Relaxed structures: R-3m SmSI(0001) on Pnnm In4Te3(100)

4 cells of SmSI(0001) on 1 of In4Te3(100), with [1-210] along [001]; the film is strained by +0.0% and −2.3% in the plane and +1.3% along its normal. The learned potential PET-MAD placed the film on the substrate, for up to three pairs of terminations. DFT then relaxed up to 6 Å on each side of the interface, with the rest of the substrate held and the rest of the film rigid, and the same atoms of each slab alone.

The interface (16 I, 32 In, 16 S, 16 Sm and 24 Te atoms), relaxed in r2SCAN+rVV10:
104
Lattice="4.45 0 0 0 15.7779 0 0 0 60.48" pbc="T T F"
In 0.001 3.001 7.155
In 0.008 6.773 8.563
In 4.436 0.456 8.905
Te 2.225 4.327 8.938
Te 2.228 9.935 8.929
Te 2.208 14.164 9.03
In 0.001 11.837 9.466
In 2.216 3.445 11.624
In 2.219 8.676 11.563
Te 4.447 6.878 11.671
Te 4.443 1.554 11.759
Te 4.447 12.405 12.228
In 2.223 14.876 12.2
In 2.225 10.788 13.351
In 2.225 4.99 13.995
In 2.225 1.135 15.011
Te 0 3.555 15.427
In 2.225 7.307 15.547
Te 0 14.259 15.47
Te 0 9.096 15.584
In 2.225 12.389 15.666
In 0 4.5 18.098
Te 2.225 1.207 18.179
In 0 15.196 18.217
Te 2.225 6.371 18.293
Te 2.225 11.444 18.337
In 0 9.024 18.752
In 0 12.879 19.768
In 0 2.899 20.412
In 0 6.754 21.428
Te 2.225 4.334 21.844
Te 2.225 9.407 21.888
In 0 0.582 21.964
Te 2.225 14.571 22.001
In 0 11.277 22.083
In 2.225 3.388 24.515
Te 0 6.682 24.597
In 2.225 8.471 24.634
Te 0 1.518 24.71
Te 0 12.223 24.754
In 2.225 14.643 25.169
In 2.225 10.788 26.186
In 2.225 4.99 26.83
In 2.225 1.256 27.9
Te 0 3.551 28.17
Te 4.45 14.295 28.432
In 2.225 7.232 28.47
Te 0 9.04 28.492
In 2.224 12.396 28.495
In 0.002 4.091 31.091
In 0.002 15.635 31.052
Te 2.227 6.239 31.165
Te 2.224 11.251 31.167
Te 2.227 1.564 31.296
In 0.002 8.498 31.63
In 4.449 12.949 31.872
I 0.01 3.696 34.897
I 2.235 7.658 34.933
I 0.01 11.602 34.896
I 2.235 15.478 34.911
Sm 0.01 1.069 36.916
Sm 2.235 4.996 36.917
Sm 0.01 8.924 36.944
Sm 2.235 12.918 36.953
S 2.235 2.393 37.718
S 0.01 6.333 37.728
S 2.235 10.301 37.709
S 0.01 14.242 37.733
S 0.01 1.029 39.775
S 2.235 4.974 39.775
S 0.01 8.918 39.775
S 2.235 12.863 39.775
Sm 2.236 2.365 40.566
Sm 0.011 6.31 40.566
Sm 2.236 10.254 40.566
Sm 0.011 14.198 40.566
I 0.009 3.667 42.591
I 2.234 7.612 42.591
I 0.009 11.556 42.591
I 2.234 15.501 42.591
I 0.008 1.069 45.935
I 2.233 5.014 45.935
I 0.008 8.958 45.935
I 2.233 12.903 45.935
Sm 2.234 2.37 47.959
Sm 0.009 6.315 47.959
Sm 2.234 10.259 47.959
Sm 0.009 14.204 47.959
S 0.01 3.706 48.752
S 2.235 7.651 48.752
S 0.01 11.595 48.752
S 2.235 15.54 48.752
S 2.238 2.333 50.755
S 0.013 6.277 50.755
S 2.238 10.222 50.755
S 0.013 14.166 50.755
Sm 0.013 3.669 51.501
Sm 2.237 7.613 51.501
Sm 0.013 11.558 51.501
Sm 2.237 15.502 51.501
I 0.011 1.023 53.468
I 2.236 4.968 53.468
I 0.011 8.912 53.468
I 2.236 12.857 53.468

The strained slab of R-3m SmSI(0001) alone (16 I, 16 S and 16 Sm atoms), relaxed in r2SCAN+rVV10:
48
Lattice="4.45 0 0 0 15.7779 0 0 0 32" pbc="T T F"
I 0.011 3.728 6.64
I 2.237 7.673 6.64
I 0.011 11.617 6.64
I 2.236 15.561 6.64
Sm 0.011 1.092 8.662
Sm 2.236 5.037 8.662
Sm 0.011 8.981 8.662
Sm 2.236 12.925 8.662
S 2.236 2.43 9.459
S 0.012 6.375 9.459
S 2.236 10.319 9.459
S 0.011 14.264 9.459
S 0.012 1.057 11.515
S 2.237 5.002 11.515
S 0.012 8.946 11.515
S 2.237 12.89 11.515
Sm 2.237 2.393 12.306
Sm 0.013 6.338 12.306
Sm 2.237 10.282 12.306
Sm 0.013 14.226 12.306
I 0.01 3.695 14.331
I 2.235 7.639 14.331
I 0.01 11.584 14.331
I 2.235 15.528 14.331
I 0.01 1.097 17.675
I 2.235 5.042 17.675
I 0.01 8.986 17.675
I 2.235 12.931 17.675
Sm 2.236 2.398 19.7
Sm 0.011 6.343 19.7
Sm 2.236 10.287 19.7
Sm 0.011 14.232 19.7
S 0.012 3.734 20.492
S 2.236 7.678 20.492
S 0.012 11.623 20.492
S 2.236 15.567 20.492
S 2.24 2.361 22.495
S 0.015 6.305 22.495
S 2.24 10.249 22.495
S 0.015 14.194 22.495
Sm 0.014 3.697 23.241
Sm 2.239 7.641 23.241
Sm 0.014 11.586 23.241
Sm 2.239 15.53 23.241
I 0.012 1.051 25.209
I 2.237 4.995 25.209
I 0.012 8.94 25.209
I 2.237 12.884 25.209

The interface (16 I, 32 In, 16 S, 16 Sm and 24 Te atoms), relaxed in r2SCAN+rVV10:
104
Lattice="4.45 0 0 0 15.7779 0 0 0 60.48" pbc="T T F"
Te 0.011 1.457 7.348
Te 4.395 6.567 7.75
Te 0.019 11.995 7.793
In 2.164 8.26 8.519
In 2.206 2.698 8.556
In 2.762 14.669 8.553
In 2.252 10.992 9.269
In 2.682 5.177 9.811
In 2.378 1.448 11.322
Te 0.124 3.666 11.591
Te 0.016 14.301 11.603
In 2.187 7.253 11.691
In 2.235 12.361 11.749
Te 4.439 9.05 11.762
In 0 4.5 14.23
Te 2.225 1.207 14.312
In 0 15.196 14.349
Te 2.225 6.371 14.425
Te 2.225 11.444 14.469
In 0 9.024 14.884
In 0 12.879 15.901
In 0 2.899 16.544
In 0 6.754 17.561
Te 2.225 4.334 17.976
Te 2.225 9.407 18.02
In 0 0.582 18.096
Te 2.225 14.571 18.133
In 0 11.277 18.215
In 2.225 3.388 20.647
Te 0 6.682 20.729
Te 0 1.518 20.842
In 2.225 8.471 20.766
Te 0 12.223 20.886
In 2.225 14.643 21.302
In 2.225 10.788 22.318
In 2.225 4.99 22.962
In 2.225 1.135 23.978
Te 0 3.555 24.393
Te 0 14.259 24.437
In 2.225 7.307 24.513
Te 0 9.096 24.551
In 2.225 12.389 24.632
Te 2.218 1.159 27.117
In 4.423 4.448 27.1
Te 2.183 6.4 27.235
In 4.424 15.147 27.155
Te 2.343 11.518 27.267
In 0.192 9.293 27.565
In 0.511 13.076 29.015
In 4.431 3.158 29.606
In 3.792 6.876 30.124
In 4.368 10.645 30.346
In 4.352 0.427 30.394
Te 2.212 4.256 30.994
Te 2.132 14.514 31.138
Te 2.171 9.318 31.451
I 4.234 0.43 34.659
I 4.256 8.264 34.724
I 2.008 12.234 34.694
I 2 4.367 34.786
Sm 4.238 10.934 36.725
Sm 2.009 14.874 36.712
Sm 4.231 3.051 36.752
Sm 2.014 6.987 36.753
S 2.007 1.689 37.522
S 4.238 5.653 37.547
S 2.014 9.603 37.523
S 4.234 13.546 37.51
S 4.235 3.08 39.578
S 2.01 7.024 39.578
S 4.235 10.969 39.578
S 2.01 14.913 39.578
Sm 2.011 1.744 40.369
Sm 4.236 5.688 40.369
Sm 2.011 9.633 40.369
Sm 4.236 13.577 40.369
I 4.234 0.442 42.394
I 2.009 4.386 42.394
I 4.234 8.331 42.394
I 2.009 12.275 42.394
I 4.234 3.04 45.738
I 2.009 6.984 45.738
I 4.234 10.929 45.738
I 2.009 14.873 45.738
Sm 2.009 1.739 47.763
Sm 4.234 5.683 47.763
Sm 2.009 9.628 47.763
Sm 4.234 13.572 47.763
S 4.235 0.403 48.555
S 2.01 4.347 48.555
S 4.235 8.292 48.555
S 2.01 12.236 48.555
S 2.013 1.776 50.559
S 4.238 5.721 50.559
S 2.013 9.665 50.559
S 4.238 13.61 50.559
Sm 4.238 0.44 51.304
Sm 2.013 4.385 51.304
Sm 4.238 8.329 51.304
Sm 2.013 12.274 51.304
I 4.236 3.086 53.272
I 2.011 7.03 53.272
I 4.236 10.975 53.272
I 2.011 14.919 53.272
